Relaxed structures from a DFT study of these cases:
- Fe on Ga's site with added H near the interface of amorphous Al2O3 on amorphous InGaZnO4
- Fe on Ga's site near the interface of amorphous Al2O3 on amorphous InGaZnO4

They can include metastable forms and reference structures, such as a clean host or a free molecule. Learned potentials proposed many of the starting structures, and made any amorphous part.

A periodic cell (Al52FeGa19HIn20O158Zn20, net moment 2 μB), relaxed in r2SCAN:
271
Lattice="11 0 0 0 11 0 0 0 25.6374" pbc="T T T"
O 7.574 9.495 0.202
O 0.276 9.923 0.222
Ga 8.29 3.766 0.311
In 2.563 3.955 0.5
O 5.697 7.191 0.638
Zn 6.966 0.267 0.71
Zn 3.549 0.549 0.685
In 9.407 9.099 1.045
Ga 5.684 5.307 1.074
O 8.963 5.34 1.085
In 3.572 7.529 1.079
O 1.385 7.73 1.122
O 5.837 3.235 1.169
In 10.946 6.151 1.172
O 3.83 5.399 1.303
O 9.069 2.672 1.603
Zn 10.973 2.896 1.637
O 3.327 9.829 1.605
O 0.391 0.972 1.731
O 3.077 2.207 1.651
Zn 1.449 9.65 1.841
O 0.93 4.47 2.166
O 5.81 0.305 2.354
O 8.764 10.627 2.434
O 9.623 7.556 2.523
Ga 5.774 2.136 2.578
O 6.385 5.559 2.855
Zn 8.436 5.825 2.951
Ga 10.341 0.314 3.079
O 4.288 7.711 3.083
Ga 2.824 2.034 3.448
Zn 8.839 2.892 3.507
O 0.371 9.739 3.486
In 4.242 9.893 3.51
O 1.023 6.722 3.671
O 7.138 2.122 3.829
O 4.575 2.705 3.902
Zn 4.977 4.719 3.976
Ga 1.304 4.886 3.965
Ga 10.708 7.987 3.968
In 7.351 10.937 4.125
O 2.884 0.384 4.208
O 9.375 4.565 4.242
Zn 2.847 7.127 4.24
In 6.027 7.336 4.292
O 1.612 3.027 4.365
O 10.086 1.483 4.476
O 6.004 9.4 4.466
O 3.186 5.205 4.558
O 7.927 6.896 4.994
Zn 1.549 10.188 5.047
O 2.909 8.834 5.109
Ga 5.719 2.458 5.5
O 6.169 4.266 5.54
O 8.742 10.08 5.47
Zn 0.095 2.979 5.648
O 10.646 8.145 5.767
O 6.546 0.905 5.934
O 0.831 4.944 5.899
In 8.318 4.996 5.969
O 5.036 6.842 6.12
In 2.764 4.085 6.371
In 9.75 0.566 6.479
O 4.144 2.416 6.617
In 8.648 8.25 6.575
Zn 0.29 6.574 6.763
O 0.812 10.77 6.758
In 3.82 8.297 6.916
Zn 2.728 0.955 7.028
O 9.7 2.67 7.021
O 1.488 2.551 7.162
Zn 5.696 5.423 7.321
O 4.109 10.418 7.264
O 9.407 6.328 7.399
O 1.715 7.712 7.665
In 6.346 10.826 7.655
O 7.428 4.467 7.805
O 7.024 8.818 7.797
Ga 0.799 9.328 7.944
O 8.413 0.447 8.138
O 3.963 4.583 8.072
In 8.068 2.58 8.526
Ga 4.388 2.692 8.566
O 6.059 1.896 8.66
O 10.098 9.093 8.668
In 0.225 3.074 8.768
Zn 8.557 5.534 9.031
O 4.141 8.341 9.018
O 3.288 1.184 9.083
Ga 3.846 10.254 9.158
O 5.85 6.111 9.285
O 1.941 9.799 9.416
O 10.901 1.181 9.599
In 6.252 8.138 9.629
O 9.44 3.833 9.662
Zn 2.252 7.687 9.682
O 5.64 10.411 9.788
Ga 4.321 5.306 9.873
O 1.693 3.896 10.009
In 9.334 10.922 9.983
Zn 1.621 0.6 10.085
O 8.298 7.07 10.236
Ga 9.955 7.928 10.16
O 4.479 3.476 10.362
O 0.469 6.969 10.417
Zn 6.114 1.245 10.552
O 8.055 1.516 10.6
O 3.151 6.379 10.825
Ga 2.88 3.027 11.234
O 9.751 9.384 11.347
In 1.152 5.317 11.546
O 2.204 1.401 11.712
In 9.219 2.845 11.708
O 6.019 8.605 11.922
O 3.49 9.226 11.937
Zn 7.619 6.292 11.981
Fe 4.484 7.571 12
O 5.226 1.247 12.248
O 10.959 3.716 12.285
O 5.546 6.185 12.283
O 8.133 4.525 12.395
Zn 5.04 10.362 12.429
O 2.839 4.257 12.584
O 10.136 1.073 12.78
Ga 0.955 1.264 13.044
Ga 9.787 8.961 13.141
Zn 4.473 4.836 13.287
O 8.329 7.739 13.27
Ga 2.237 9.109 13.3
H 2.622 6.391 13.367
O 3.155 7.196 13.467
O 0.536 8.268 13.47
Ga 5.968 2.026 13.702
O 0.693 5.635 13.678
O 7.812 2.182 13.796
Ga 6.7 8.408 13.788
O 1.575 10.75 13.902
O 5.909 3.838 14.021
Al 0.111 4.012 14.074
Al 7.798 4.061 14.059
O 6.269 10.172 14.087
O 1.02 2.514 14.338
Al 0.616 6.99 14.731
O 9.513 9.934 14.654
In 9.334 1.058 14.797
O 9.477 3.827 14.845
O 7.485 5.573 15.041
O 3.135 9.161 15.023
O 5.711 7.592 15.232
O 4.126 5.681 15.341
O 5.338 1.438 15.38
Al 3.671 7.476 15.395
Al 2.007 10.408 15.646
O 10.199 7.232 15.702
Al 6.207 10.919 15.686
O 3.092 3.383 15.849
Al 5.834 5.651 15.796
O 1.989 6.775 15.777
Al 1.432 2.508 16.083
O 0.695 4.265 16.09
Al 2.479 5.031 16.095
Al 8.617 6.495 16.092
O 7.843 0.298 16.237
Al 9.831 8.986 16.151
O 2.272 0.981 16.301
O 0.521 9.636 16.35
Al 4.611 2.74 16.419
O 8.161 8.257 16.354
O 10.555 1.87 16.474
Al 9.839 3.574 16.664
O 5.757 4.082 16.772
O 5.524 9.742 16.795
Al 6.497 8.203 16.933
O 8.088 2.795 17.239
O 8.934 5.129 17.207
O 3.971 7.657 17.313
O 6.668 6.374 17.35
Al 7.288 4.305 17.626
O 2.755 10.14 17.66
Al 7.905 1.143 17.784
O 4.311 1.916 17.933
O 2.541 5.201 17.869
Al 4.215 9.302 17.88
Al 2.65 1.045 18.142
O 1.557 2.57 18.058
Al 1.012 9.579 18.062
Al 2.733 6.866 18.351
O 10.334 3.506 18.496
O 10.169 9.093 18.476
Al 10.898 1.781 18.63
Al 1.161 4.298 18.637
O 1.377 7.95 18.567
O 6.492 0.518 18.65
O 6.727 8.484 18.712
O 0.889 0.194 18.813
O 9.336 0.804 18.753
O 0.124 5.746 18.868
Al 7.201 6.771 19.146
Al 9.463 5.042 19.203
O 7.468 4.736 19.332
O 8.943 6.836 19.311
Al 10.697 7.431 19.255
Al 5.125 1.499 19.48
O 4.553 9.337 19.649
Al 9.482 10.284 19.638
Al 6.386 9.954 19.803
O 3.342 0.87 19.886
O 3.456 6.739 19.96
O 1.867 4.243 20.346
O 5.945 6.378 20.345
O 0.453 1.907 20.435
O 5.993 2.793 20.453
O 8.003 10.156 20.506
Al 0.984 0.194 20.708
Al 6.151 4.614 20.79
Al 4.849 7.752 20.761
O 2.07 9.751 20.839
O 5.573 0.342 20.883
O 9.771 4.712 20.933
O 0.107 7.477 20.983
Al 3.759 10.46 20.965
Al 2.946 5.467 21.066
O 10.459 10.348 21.059
Al 1.288 2.995 21.477
O 6.212 8.768 21.457
O 4.375 4.561 21.629
Al 6.6 1.654 21.827
Al 0.054 5.786 21.808
Al 1.662 8.174 21.769
O 3.616 8.261 22.01
Al 7.593 9.614 22.143
O 8.266 2.342 22.247
O 1.822 6.285 22.156
O 7.188 4.856 22.297
Al 8.873 4.199 22.388
O 1.003 0.468 22.521
O 2.687 2.457 22.494
O 0.429 3.978 22.634
O 3.869 10.939 22.765
Al 4.138 3.367 22.92
Al 10.61 10.243 22.862
O 6.984 0.101 23.005
O 9.066 9.081 22.985
O 5.606 2.397 23.126
O 9.78 5.947 23.078
Al 2.466 0.858 23.309
O 0.767 8.859 23.265
O 5.023 6.441 23.567
Al 4.146 7.913 23.637
Al 6.577 5.764 23.704
Al 9.277 7.466 23.764
Al 5.35 10.836 23.756
Al 8.708 1.735 23.874
O 10.001 0.54 24.171
O 9.309 3.553 24.198
O 7.576 7.173 24.184
O 5.361 9.126 24.245
Al 0.095 3.947 24.333
O 4.051 3.478 24.684
O 2.828 8.056 24.762
O 2.146 0.547 24.968
Al 5.709 2.648 25.025
Al 1.042 8.4 25.008
O 6.687 4.612 25.088
O 5.196 0.818 25.237
O 7.501 1.96 25.176
O 0.989 5.165 25.208
O 10.267 7.67 25.222
Al 6.561 8.232 25.2
O 0.577 2.586 25.339
Al 0.439 0.753 25.502

A periodic cell (Al52FeGa19HIn20O158Zn20, charge -2, net moment 2 μB), relaxed in r2SCAN:
271
Lattice="11 0 0 0 11 0 0 0 25.6374" pbc="T T T"
O 7.583 9.493 0.193
O 0.296 9.924 0.199
Ga 8.284 3.764 0.306
In 2.558 3.958 0.485
O 5.693 7.177 0.615
Zn 6.992 0.268 0.73
Zn 3.572 0.553 0.706
Ga 5.683 5.297 1.075
O 8.944 5.35 1.056
In 3.566 7.524 1.089
O 1.382 7.727 1.113
In 9.418 9.101 1.052
O 5.845 3.236 1.158
In 10.935 6.152 1.169
O 3.829 5.396 1.282
O 3.069 2.221 1.633
O 9.08 2.682 1.591
Zn 10.984 2.897 1.647
O 3.336 9.81 1.576
O 0.385 0.97 1.722
Zn 1.456 9.651 1.84
O 0.928 4.488 2.149
O 5.788 0.311 2.323
O 8.758 10.64 2.416
O 9.629 7.544 2.522
Ga 5.784 2.138 2.576
O 6.386 5.552 2.848
Zn 8.429 5.827 2.94
Ga 10.34 0.311 3.08
O 4.279 7.7 3.085
Ga 2.816 2.047 3.435
Zn 8.844 2.892 3.504
O 0.371 9.737 3.477
In 4.246 9.89 3.493
O 1.054 6.743 3.673
O 7.155 2.103 3.807
O 4.57 2.707 3.877
Zn 4.979 4.72 3.992
Ga 1.322 4.899 3.952
Ga 10.715 7.982 3.97
O 2.857 0.37 4.124
In 7.356 10.938 4.137
O 9.352 4.575 4.231
O 1.578 3.03 4.32
Zn 2.87 7.139 4.308
In 6.029 7.334 4.299
O 6.018 9.392 4.413
O 10.079 1.482 4.469
O 3.183 5.202 4.553
O 7.923 6.921 5.018
Zn 1.565 10.196 5.042
O 2.954 8.867 5.135
Ga 5.651 2.442 5.513
O 6.153 4.237 5.538
O 8.759 10.084 5.466
Zn 0.072 3 5.625
O 10.659 8.155 5.763
O 6.433 0.857 5.879
O 0.823 4.953 5.875
In 8.281 5.008 5.959
O 5.009 6.847 6.11
In 2.742 4.114 6.398
In 9.745 0.573 6.493
O 4.056 2.382 6.564
In 8.662 8.279 6.626
O 0.808 10.771 6.749
Zn 0.288 6.577 6.753
O 9.673 2.679 6.993
In 3.883 8.345 6.96
Zn 2.659 0.966 7.09
O 1.429 2.553 7.131
O 4.065 10.468 7.334
Zn 5.637 5.441 7.365
O 9.406 6.319 7.363
O 1.761 7.706 7.621
In 6.278 10.893 7.689
O 7.408 4.496 7.802
O 6.951 8.871 7.769
Ga 0.796 9.298 7.908
O 3.968 4.564 8.043
O 8.348 0.498 8.089
In 8.04 2.612 8.5
Ga 4.332 2.754 8.515
O 10.088 8.979 8.547
O 6.004 1.941 8.554
In 0.198 3 8.766
Zn 8.561 5.567 9.004
O 3.195 1.273 9.14
O 4.162 8.403 9.074
O 5.904 6.197 9.23
Ga 3.776 10.309 9.237
O 1.892 9.813 9.386
O 9.455 3.869 9.611
Zn 2.315 7.593 9.597
O 10.715 1.149 9.663
In 6.328 8.232 9.676
O 5.525 10.562 9.899
O 1.71 3.776 9.963
In 9.058 10.874 10.046
Zn 1.432 0.527 10.143
Ga 10.028 7.932 10.131
O 8.37 7.067 10.246
Ga 4.689 5.328 10.282
O 0.52 6.913 10.34
O 4.587 3.419 10.364
Zn 5.98 1.485 10.544
O 7.927 1.691 10.566
O 3.147 6.292 10.764
Ga 2.922 2.913 11.138
O 10.013 9.361 11.345
In 1.294 5.284 11.452
In 9.244 2.884 11.615
O 2.139 1.353 11.713
Zn 7.596 6.258 11.935
Fe 4.399 7.599 11.95
O 6.096 8.61 11.883
O 5.536 5.923 11.965
O 3.424 9.386 11.955
O 10.966 3.8 12.183
Zn 5.111 10.382 12.249
O 5.196 1.305 12.302
O 8.169 4.51 12.419
O 2.892 4.146 12.505
O 10.135 1.206 12.829
Ga 0.965 1.304 13.104
Ga 9.827 8.878 13.094
Zn 4.478 4.807 13.252
O 8.338 7.7 13.256
Ga 2.24 9.183 13.321
H 2.587 6.434 13.426
O 3.165 7.21 13.515
O 0.583 8.244 13.524
O 0.846 5.581 13.746
Ga 6.707 8.443 13.718
Ga 5.957 2.049 13.752
O 7.795 2.203 13.915
Al 0.082 4.023 13.923
O 1.49 10.778 13.986
O 5.912 3.872 14.085
Al 7.83 4.057 14.077
O 6.301 10.198 14.07
O 1.046 2.623 14.361
O 9.509 9.91 14.575
In 9.323 1.033 14.801
O 9.549 3.907 14.848
Al 0.667 6.96 14.758
O 7.503 5.558 15.057
O 3.102 9.177 15.067
O 5.727 7.59 15.204
O 5.344 1.434 15.428
O 4.128 5.678 15.351
Al 3.683 7.485 15.385
O 10.206 7.203 15.67
Al 1.966 10.404 15.701
Al 6.223 10.908 15.672
Al 5.84 5.608 15.772
O 3.091 3.377 15.89
O 2.007 6.778 15.856
Al 9.82 8.965 16.045
Al 1.418 2.517 16.123
Al 2.52 5.036 16.14
Al 8.628 6.477 16.1
O 7.865 0.251 16.254
O 2.252 0.983 16.333
O 10.553 1.871 16.437
O 0.734 4.26 16.412
O 8.184 8.242 16.367
O 0.462 9.64 16.401
Al 4.607 2.725 16.458
Al 9.871 3.575 16.675
O 5.748 4.07 16.806
O 5.53 9.742 16.787
Al 6.494 8.19 16.908
O 8.087 2.774 17.218
O 8.935 5.113 17.221
O 6.676 6.366 17.341
O 4.007 7.667 17.316
Al 7.296 4.282 17.625
O 2.729 10.126 17.68
Al 7.917 1.127 17.785
O 2.631 5.203 17.913
Al 4.216 9.315 17.87
O 4.294 1.895 17.966
O 1.546 2.526 18.124
Al 0.976 9.558 18.113
Al 2.63 1.026 18.178
Al 2.762 6.879 18.346
O 10.293 3.47 18.532
Al 1.14 4.313 18.5
O 1.386 7.928 18.58
O 10.196 9.074 18.603
O 6.498 0.511 18.655
Al 10.9 1.782 18.711
O 6.736 8.481 18.699
O 9.339 0.797 18.774
O 0.104 5.738 18.846
O 0.878 0.18 18.861
Al 7.201 6.768 19.129
Al 9.461 5.02 19.215
O 7.465 4.707 19.333
O 8.935 6.812 19.337
Al 10.693 7.411 19.278
Al 5.12 1.472 19.498
O 4.562 9.333 19.644
Al 9.49 10.288 19.682
Al 6.393 9.943 19.797
O 3.337 0.835 19.918
O 3.466 6.763 19.971
O 1.838 4.263 20.307
O 5.949 6.366 20.328
O 0.44 1.89 20.497
O 5.992 2.774 20.453
O 7.999 10.157 20.521
Al 0.986 0.18 20.752
Al 6.152 4.601 20.771
Al 4.861 7.742 20.762
O 2.05 9.723 20.842
O 5.581 0.322 20.891
O 9.777 4.693 20.947
Al 2.941 5.457 21.025
O 0.109 7.444 21.002
Al 3.752 10.41 20.988
O 10.444 10.37 21.113
Al 1.306 3.023 21.453
O 6.227 8.747 21.454
O 4.37 4.547 21.594
Al 6.601 1.639 21.826
Al 0.073 5.761 21.821
Al 1.662 8.154 21.774
O 3.637 8.307 22.005
O 8.262 2.331 22.241
O 1.855 6.283 22.153
Al 7.594 9.605 22.152
O 7.182 4.851 22.283
Al 8.861 4.192 22.386
O 2.693 2.455 22.473
O 1.03 0.427 22.56
O 0.471 3.997 22.637
O 3.877 10.939 22.777
Al 4.143 3.368 22.901
Al 10.614 10.232 22.898
O 6.987 0.093 23.011
O 9.063 9.07 22.999
O 5.61 2.397 23.116
O 9.786 5.936 23.084
Al 2.486 0.871 23.322
O 0.763 8.83 23.267
O 5.021 6.441 23.511
Al 4.152 7.914 23.632
Al 6.569 5.76 23.69
Al 9.279 7.454 23.768
Al 5.356 10.832 23.768
Al 8.713 1.733 23.87
O 10.001 0.539 24.175
O 9.314 3.547 24.174
O 7.572 7.163 24.175
O 5.371 9.119 24.242
Al 0.095 3.954 24.327
O 4.05 3.482 24.663
O 2.834 8.041 24.752
O 2.168 0.576 24.982
Al 5.712 2.654 25.015
Al 1.049 8.388 25.01
O 6.676 4.599 25.06
O 5.202 0.827 25.23
O 7.507 1.964 25.168
O 0.985 5.176 25.195
O 10.265 7.668 25.222
Al 6.571 8.228 25.203
O 0.572 2.591 25.33
Al 0.454 0.758 25.504

A periodic cell (Al52FeGa19HIn20O158Zn20, charge -1, net moment 1 μB), relaxed in r2SCAN:
271
Lattice="11 0 0 0 11 0 0 0 25.6374" pbc="T T T"
O 7.575 9.492 0.194
O 0.282 9.921 0.208
Ga 8.286 3.763 0.306
In 2.554 3.953 0.489
O 5.692 7.185 0.628
Zn 6.974 0.266 0.712
Zn 3.554 0.55 0.689
In 9.409 9.098 1.041
Ga 5.677 5.301 1.07
O 8.95 5.343 1.073
In 3.565 7.524 1.077
O 1.379 7.727 1.118
O 5.829 3.233 1.159
In 10.938 6.149 1.177
O 3.823 5.396 1.285
O 3.067 2.212 1.639
O 9.069 2.675 1.597
Zn 10.973 2.894 1.639
O 3.325 9.817 1.582
O 0.382 0.968 1.721
Zn 1.447 9.65 1.84
O 0.923 4.473 2.159
O 5.794 0.3 2.334
O 8.755 10.628 2.418
O 9.618 7.552 2.517
Ga 5.768 2.131 2.569
O 6.373 5.555 2.846
Zn 8.421 5.825 2.944
Ga 10.333 0.309 3.072
O 4.274 7.704 3.078
Ga 2.813 2.037 3.439
Zn 8.834 2.889 3.507
O 0.363 9.735 3.48
In 4.232 9.888 3.494
O 1.017 6.721 3.67
O 7.138 2.104 3.808
O 4.566 2.695 3.886
Zn 4.966 4.711 3.977
Ga 1.3 4.881 3.966
Ga 10.698 7.983 3.968
In 7.344 10.934 4.124
O 2.858 0.368 4.151
O 9.35 4.57 4.235
O 1.582 3.016 4.339
Zn 2.841 7.122 4.256
In 6.01 7.333 4.29
O 10.073 1.476 4.466
O 3.173 5.195 4.546
O 5.992 9.4 4.452
O 7.911 6.904 4.984
Zn 1.548 10.196 5.05
O 2.909 8.841 5.104
Ga 5.69 2.446 5.504
O 6.156 4.251 5.519
O 8.736 10.068 5.455
Zn 0.095 2.972 5.652
O 10.626 8.137 5.763
O 6.546 0.903 5.929
O 0.825 4.939 5.895
In 8.274 5 5.955
O 5.016 6.839 6.108
In 2.765 4.093 6.394
In 9.741 0.552 6.469
O 4.12 2.378 6.588
In 8.628 8.249 6.584
Zn 0.269 6.568 6.759
O 0.797 10.762 6.755
In 3.825 8.312 6.915
O 9.695 2.648 7.012
Zn 2.721 0.97 7.074
O 1.469 2.544 7.153
O 4.09 10.436 7.285
Zn 5.628 5.417 7.359
O 9.38 6.324 7.387
O 1.706 7.716 7.646
In 6.317 10.84 7.666
O 7.404 4.449 7.784
O 7.009 8.833 7.814
O 3.966 4.553 8.043
Ga 0.801 9.331 7.957
O 8.401 0.438 8.129
In 8.057 2.571 8.499
O 6.044 1.905 8.64
Ga 4.387 2.761 8.56
O 10.093 9.09 8.667
In 0.218 3.056 8.771
Zn 8.504 5.538 9.014
O 4.136 8.355 9.006
O 3.291 1.228 9.12
O 5.905 6.129 9.241
Ga 3.829 10.264 9.188
O 1.934 9.818 9.414
O 10.885 1.175 9.63
O 9.416 3.824 9.632
Zn 2.293 7.617 9.626
In 6.238 8.164 9.666
O 5.622 10.434 9.806
O 1.708 3.833 9.993
In 9.315 10.903 9.97
Zn 1.611 0.601 10.121
O 8.321 7.061 10.239
Ga 9.971 7.914 10.158
Ga 4.644 5.363 10.318
O 4.563 3.47 10.392
O 0.485 6.958 10.389
Zn 6.082 1.292 10.546
O 8.041 1.5 10.598
O 3.131 6.358 10.82
Ga 2.925 3.001 11.196
O 9.759 9.376 11.346
In 1.25 5.323 11.497
O 2.212 1.404 11.74
In 9.213 2.851 11.663
O 6.083 8.582 11.938
O 3.496 9.313 11.947
O 5.505 6.009 12.009
Zn 7.582 6.279 11.954
Fe 4.469 7.617 11.951
O 10.948 3.775 12.191
O 5.254 1.25 12.269
O 8.144 4.516 12.403
Zn 5.09 10.348 12.409
O 2.875 4.224 12.556
O 10.158 1.153 12.811
Ga 0.982 1.302 13.086
Ga 9.794 8.915 13.13
Zn 4.47 4.864 13.317
O 8.347 7.693 13.293
Ga 2.259 9.138 13.294
H 2.611 6.427 13.39
O 3.153 7.225 13.492
O 0.554 8.263 13.47
Ga 5.976 2.04 13.72
O 0.767 5.606 13.715
Ga 6.712 8.413 13.77
O 7.821 2.201 13.859
Al 0.064 4.024 13.936
O 1.54 10.764 13.932
O 5.914 3.851 14.038
Al 7.808 4.068 14.069
O 6.31 10.18 14.098
O 1.026 2.613 14.351
O 9.511 9.921 14.625
Al 0.65 6.987 14.73
In 9.335 1.041 14.803
O 9.521 3.909 14.845
O 3.124 9.182 15.045
O 7.48 5.57 15.055
O 5.721 7.593 15.23
O 4.13 5.685 15.336
O 5.348 1.44 15.398
Al 3.673 7.491 15.38
O 10.216 7.227 15.68
Al 1.987 10.415 15.661
Al 6.223 10.92 15.689
Al 5.833 5.654 15.814
O 1.998 6.78 15.814
O 3.088 3.389 15.87
Al 1.415 2.524 16.111
Al 2.5 5.042 16.127
Al 8.641 6.484 16.072
Al 9.829 8.978 16.116
O 7.862 0.276 16.255
O 2.254 0.991 16.306
O 10.548 1.88 16.438
Al 4.609 2.738 16.431
O 0.722 4.268 16.363
O 8.177 8.238 16.364
O 0.498 9.645 16.37
Al 9.861 3.587 16.673
O 5.749 4.083 16.788
O 5.535 9.747 16.798
Al 6.502 8.2 16.931
O 8.085 2.793 17.222
O 8.928 5.132 17.213
O 3.986 7.673 17.31
O 6.65 6.375 17.366
Al 7.29 4.3 17.625
O 2.744 10.147 17.67
Al 7.915 1.147 17.787
O 4.303 1.907 17.941
O 2.612 5.214 17.897
Al 4.215 9.317 17.872
O 1.548 2.537 18.102
Al 0.998 9.575 18.082
Al 2.641 1.039 18.156
Al 2.752 6.885 18.35
O 10.301 3.485 18.522
Al 1.14 4.317 18.511
O 10.175 9.085 18.519
O 1.383 7.948 18.573
O 6.498 0.525 18.653
Al 10.9 1.788 18.694
O 6.74 8.49 18.713
O 0.878 0.184 18.844
O 9.34 0.806 18.767
O 0.105 5.75 18.835
Al 7.201 6.774 19.144
Al 9.461 5.035 19.209
O 7.465 4.725 19.334
O 8.938 6.828 19.336
Al 10.693 7.424 19.259
Al 5.122 1.492 19.483
O 4.56 9.341 19.645
Al 9.487 10.285 19.653
Al 6.391 9.957 19.799
O 3.343 0.858 19.897
O 3.462 6.764 19.967
O 1.836 4.265 20.305
O 5.947 6.378 20.344
O 0.441 1.893 20.479
O 5.989 2.788 20.451
O 8.003 10.164 20.514
Al 0.982 0.181 20.733
Al 6.149 4.612 20.779
Al 4.855 7.753 20.762
O 2.066 9.739 20.842
O 5.577 0.338 20.886
O 9.776 4.704 20.939
Al 2.937 5.462 21.029
O 0.113 7.459 20.985
Al 3.758 10.443 20.972
O 10.452 10.344 21.082
Al 1.296 3.024 21.45
O 6.218 8.765 21.459
O 4.365 4.557 21.605
Al 6.597 1.652 21.823
Al 0.067 5.774 21.81
Al 1.666 8.162 21.768
O 3.627 8.283 22.011
Al 7.594 9.615 22.146
O 8.262 2.338 22.241
O 1.841 6.283 22.151
O 7.183 4.853 22.29
Al 8.866 4.197 22.383
O 1.011 0.434 22.545
O 2.684 2.456 22.473
O 0.454 3.992 22.633
O 3.871 10.944 22.768
Al 4.133 3.369 22.904
Al 10.61 10.229 22.878
O 6.985 0.101 23.01
O 9.062 9.075 22.993
O 5.604 2.402 23.118
O 9.785 5.942 23.079
Al 2.471 0.867 23.31
O 0.76 8.834 23.265
O 5.021 6.438 23.549
Al 4.146 7.91 23.635
Al 6.572 5.76 23.697
Al 9.277 7.458 23.764
Al 5.351 10.833 23.758
Al 8.705 1.732 23.868
O 9.995 0.538 24.173
O 9.309 3.55 24.184
O 7.573 7.166 24.18
O 5.361 9.122 24.244
Al 0.093 3.953 24.326
O 4.042 3.477 24.668
O 2.827 8.046 24.756
O 2.153 0.563 24.971
Al 5.704 2.651 25.015
Al 1.041 8.389 25.008
O 6.679 4.606 25.076
O 5.196 0.821 25.231
O 7.5 1.963 25.171
O 0.981 5.171 25.205
O 10.261 7.666 25.224
Al 6.562 8.228 25.198
O 0.572 2.59 25.332
Al 0.442 0.755 25.496
